Relaxed structures from a DFT study of a free-standing (0001) film of 6 cation layers cut from wurtzite (P63mc) AlN; 2×2 cell, with 4 × (F⁻ added on the positive face and H⁺ added on the negative face) per 33 Å² cell

They can include metastable forms, forms that only their symmetry keeps from distorting, and reference structures, such as a clean host or a free molecule. Many lattices were held, and may come from another functional. Learned potentials proposed many of the starting structures, and made any amorphous part.

A film (24 Al, 4 F, 4 H and 24 N atoms), relaxed in r2SCAN+rVV10:
56
Lattice="6.2034 0 0 3.1017 5.3723 0 0 0 29.5" pbc="T T F"
H 1.547 0.882 6.981
H 4.65 0.882 6.981
H 3.099 3.569 6.981
H 6.2 3.568 6.981
N 1.548 0.882 8.009
N 4.65 0.882 8.009
N 3.099 3.568 8.009
N 6.201 3.568 8.009
Al 3.099 1.777 8.635
Al 6.2 1.777 8.635
Al 4.65 4.464 8.635
Al 7.751 4.463 8.635
N 3.098 1.778 10.474
N 6.2 1.778 10.475
N 4.65 4.464 10.475
N 7.751 4.464 10.475
Al 1.547 0.883 11.163
Al 4.649 0.882 11.163
Al 3.099 3.569 11.163
Al 6.2 3.569 11.165
N 1.547 0.885 12.999
N 4.649 0.882 12.999
N 3.1 3.569 13
N 6.2 3.569 13.002
Al 3.099 1.779 13.683
Al 6.198 1.777 13.685
Al 4.649 4.468 13.685
Al 7.753 4.464 13.685
N 3.098 1.778 15.519
N 6.192 1.775 15.523
N 4.65 4.472 15.522
N 7.757 4.459 15.523
Al 1.546 0.893 16.21
Al 4.64 0.876 16.21
Al 3.108 3.564 16.21
Al 6.2 3.569 16.195
N 3.128 3.56 18.05
N 6.199 3.567 18.026
N 1.539 0.913 18.05
N 4.625 0.86 18.051
Al 6.161 1.785 18.714
Al 7.762 4.426 18.713
Al 4.674 4.492 18.713
Al 3.098 1.778 18.774
N 6.058 1.785 20.538
N 7.809 4.334 20.537
N 4.73 4.581 20.537
N 3.099 1.779 20.647
Al 4.607 0.709 21.297
Al 1.421 1.003 21.296
Al 3.267 3.622 21.3
Al 6.198 3.566 21.425
F 3.096 5.347 22.417
F 7.445 2.457 22.519
F 4.624 3.043 22.518
F 6.535 5.201 22.518

A film (24 Al, 4 F, 4 H and 24 N atoms), relaxed in r2SCAN+rVV10:
56
Lattice="6.2034 0 0 3.1017 5.3723 0 0 0 29.6" pbc="T T F"
H 1.548 0.893 7.017
H 4.649 0.893 7.017
H 3.099 3.579 7.017
H 6.2 3.58 7.017
N 1.548 0.893 8.045
N 4.649 0.893 8.045
N 3.098 3.58 8.045
N 6.2 3.58 8.045
Al 3.098 1.789 8.671
Al 6.2 1.789 8.671
Al 4.649 4.475 8.671
Al 7.751 4.475 8.671
N 3.099 1.788 10.511
N 6.2 1.789 10.511
N 4.649 4.475 10.511
N 7.751 4.474 10.511
Al 1.548 0.893 11.201
Al 4.65 0.893 11.2
Al 3.098 3.579 11.201
Al 6.2 3.58 11.2
N 1.548 0.894 13.039
N 4.65 0.892 13.037
N 3.097 3.578 13.039
N 6.198 3.58 13.038
Al 3.101 1.786 13.723
Al 6.199 1.789 13.723
Al 4.648 4.475 13.724
Al 7.749 4.474 13.723
N 3.107 1.784 15.561
N 6.2 1.792 15.56
N 4.644 4.478 15.563
N 7.747 4.472 15.56
Al 1.549 0.901 16.241
Al 3.093 3.575 16.24
Al 6.195 3.582 16.248
Al 4.66 0.887 16.251
N 1.554 0.914 18.075
N 4.681 0.875 18.092
N 3.084 3.564 18.074
N 6.178 3.591 18.087
Al 4.612 4.496 18.741
Al 3.128 1.773 18.755
Al 6.217 1.808 18.786
Al 7.742 4.45 18.783
N 3.216 1.725 20.581
N 6.243 1.861 20.635
N 7.707 4.399 20.631
N 4.51 4.557 20.557
Al 4.779 0.815 21.302
Al 1.631 0.959 21.398
Al 3.083 3.483 21.402
Al 6.017 3.684 21.353
F 4.62 2.964 22.509
F 5.947 5.262 22.506
F 5.892 0.16 22.583
F 1.87 2.499 22.553
